Relaxed crystal structures

La2CuAlO6 (Pmna), relaxed in r2SCAN:
{"group": "Pmna", "cell": {"a": 5.403, "b": 7.617, "c": 5.452}, "sites": [["La", "4h", 0, 0.2489, 0.4984], ["Cu", "2a", 0, 0, 0], ["Al", "2d", 0, 0.5, 0], ["O", "4g", 0.25, 0.0292, 0.25], ["O", "4g", 0.25, 0.4741, 0.25], ["O", "4h", 0, 0.255, 0.9457]]}

Sr3La5Al8O24 (Pm-3m), relaxed in r2SCAN:
{"group": "Pm-3m", "cell": {"a": 7.582}, "sites": [["Sr", "3c", 0, 0.5, 0.5], ["La", "1a", 0, 0, 0], ["La", "1b", 0.5, 0.5, 0.5], ["La", "3d", 0.5, 0, 0], ["Al", "8g", 0.2509, 0.2509, 0.2509], ["O", "12i", 0, 0.2473, 0.2473], ["O", "12j", 0.5, 0.2496, 0.2496]]}

CaLa2Al3O9 (P-3c1), relaxed in r2SCAN:
{"group": "P-3c1", "cell": {"a": 5.329, "c": 13.052}, "sites": [["Ca", "2a", 0, 0, 0.25], ["La", "4d", "1/3", "2/3", 0.9131], ["Al", "2b", 0, 0, 0], ["Al", "4d", "1/3", "2/3", 0.6671], ["O", "6f", 0.5171, 0, 0.25], ["O", "12g", 0.8468, 0.6657, 0.9171]]}

SrLa3Al4O12 (P4/mmm), relaxed in r2SCAN:
{"group": "P4/mmm", "cell": {"a": 5.361, "c": 7.579}, "sites": [["Sr", "1a", 0, 0, 0], ["La", "1c", 0.5, 0.5, 0], ["La", "1b", 0, 0, 0.5], ["La", "1d", 0.5, 0.5, 0.5], ["Al", "4i", 0, 0.5, 0.2481], ["O", "2f", 0, 0.5, 0], ["O", "2e", 0, 0.5, 0.5], ["O", "8r", 0.2523, 0.2523, 0.2537]]}

SrLa3Al4O12 (P4/mmm), relaxed in r2SCANh:
{"group": "P4/mmm", "cell": {"a": 5.356, "c": 7.54}, "sites": [["Sr", "1a", 0, 0, 0], ["La", "1c", 0.5, 0.5, 0], ["La", "1b", 0, 0, 0.5], ["La", "1d", 0.5, 0.5, 0.5], ["Al", "4i", 0, 0.5, 0.2483], ["O", "2f", 0, 0.5, 0], ["O", "2e", 0, 0.5, 0.5], ["O", "8r", 0.2523, 0.2523, 0.2538]]}

SrLa3Al4O12 (R-3m), relaxed in r2SCAN:
{"group": "R-3m", "cell": {"a": 5.361, "c": 26.253}, "sites": [["Sr", "3a", 0, 0, 0], ["La", "6c", 0, 0, 0.2516], ["La", "3b", 0, 0, 0.5], ["Al", "6c", 0, 0, 0.1247], ["Al", "6c", 0, 0, 0.3748], ["O", "9e", 0.5, 0, 0], ["O", "9d", 0.5, 0, 0.5], ["O", "18h", 0.4983, 0.5017, 0.249]]}

SrLa3Al4O12 (P4/mmm), relaxed in r2SCAN:
{"group": "P4/mmm", "cell": {"a": 7.581, "c": 3.794}, "sites": [["Sr", "1a", 0, 0, 0], ["La", "1c", 0.5, 0.5, 0], ["La", "2f", 0, 0.5, 0], ["Al", "4k", 0.2482, 0.2482, 0.5], ["O", "4j", 0.2536, 0.2536, 0], ["O", "4m", 0.2568, 0, 0.5], ["O", "4o", 0.2516, 0.5, 0.5]]}

SrLa3Al4O12 (P4/mmm), relaxed in r2SCAN:
{"group": "P4/mmm", "cell": {"a": 3.793, "c": 15.153}, "sites": [["Sr", "1a", 0, 0, 0], ["La", "2g", 0, 0, 0.2485], ["La", "1b", 0, 0, 0.5], ["Al", "2h", 0.5, 0.5, 0.1234], ["Al", "2h", 0.5, 0.5, 0.3751], ["O", "1c", 0.5, 0.5, 0], ["O", "2h", 0.5, 0.5, 0.2507], ["O", "1d", 0.5, 0.5, 0.5], ["O", "4i", 0, 0.5, 0.1291], ["O", "4i", 0, 0.5, 0.3757]]}
